Relaxed structures: InAs/GaAs0.3125Sb0.6875 on InP(001)

Each layer is strained to the substrate's lattice, and an alloy is one quasirandom cell.

A superlattice of the two layers (As33Ga24In24Sb15), relaxed in r2SCAN:
96
Lattice="8.3226 0 0 0 8.3226 0 0 0 37.046" pbc="T T T"
In 0.022 4.17 0.681
In 0.001 8.313 0.726
In 4.141 4.246 0.764
In 4.162 8.245 0.812
As 2.058 4.18 2.332
As 6.265 4.179 2.291
As 2.058 8.306 2.347
As 6.267 8.305 2.343
In 2.078 2.084 3.905
In 6.245 2.092 3.892
In 2.06 6.24 3.939
In 6.265 6.23 3.926
As 4.165 2.084 5.483
As 8.319 2.085 5.491
As 4.166 6.238 5.492
As 8.32 6.238 5.532
In 4.163 0.002 7.075
In 8.321 0.01 7.089
In 4.162 4.159 7.079
In 8.322 4.151 7.095
As 2.084 0.002 8.668
As 6.238 0.003 8.668
As 2.084 4.158 8.668
As 6.238 4.158 8.668
In 6.241 6.241 10.249
In 2.081 2.083 10.256
In 6.24 2.081 10.253
In 2.081 6.239 10.253
As 4.164 2.086 11.835
As 8.319 2.085 11.838
As 4.164 6.236 11.836
As 8.319 6.236 11.837
In 0 0 13.413
In 4.161 0.002 13.407
In 4.171 4.158 13.428
In 8.312 4.16 13.434
As 2.085 0.004 14.986
As 6.238 0.004 14.988
As 2.084 4.157 14.999
As 6.238 4.157 15.043
In 2.081 2.075 16.58
In 6.24 2.051 16.611
In 2.096 6.247 16.563
In 6.228 6.271 16.594
As 0.017 6.272 18.144
As 0.015 2.054 18.194
As 4.143 2.052 18.201
As 4.145 6.267 18.2
Ga 0.004 4.188 19.464
Ga 4.158 4.158 19.511
Ga 4.075 -0.001 19.621
Ga 0.077 8.296 19.581
Sb 2.059 4.171 21.05
Sb 6.265 4.182 21.058
As 2.056 8.297 21.068
Sb 6.258 8.308 21.113
Ga 1.995 1.988 22.499
Ga 6.352 2.106 22.622
Ga 2.073 6.314 22.578
Ga 6.245 6.223 22.695
As 0.049 2.084 24.024
Sb 4.136 2.083 24.02
As 0.034 6.24 24.025
As 4.125 6.234 24.024
Ga 0.096 4.169 25.447
Ga 0.012 8.321 25.379
Ga 4.057 4.252 25.515
Ga 4.158 8.223 25.454
As 2.064 4.184 26.964
Sb 6.251 4.181 26.99
Sb 2.068 8.312 26.983
Sb 6.261 8.306 26.976
Ga 2.082 2.19 28.434
Ga 6.237 2.067 28.549
Ga 2.067 6.145 28.458
Ga 6.255 6.26 28.58
Sb 0.037 2.081 30.081
Sb 4.12 2.082 30.087
Sb 0.041 6.242 30.086
Sb 4.121 6.241 30.094
Ga 8.318 4.173 31.632
Ga 4.038 0.003 31.711
Ga 4.163 4.158 31.663
Ga 0.119 8.309 31.682
Sb 2.062 4.17 33.204
Sb 6.259 4.18 33.216
As 2.059 8.299 33.209
Sb 6.257 8.309 33.159
Ga 1.985 1.982 34.649
Ga 6.354 2.065 34.73
Ga 2.077 6.322 34.733
Ga 6.239 6.265 34.807
As 0.028 2.054 36.144
Sb 4.149 2.058 36.132
As 0.014 6.267 36.136
As 4.142 6.271 36.145
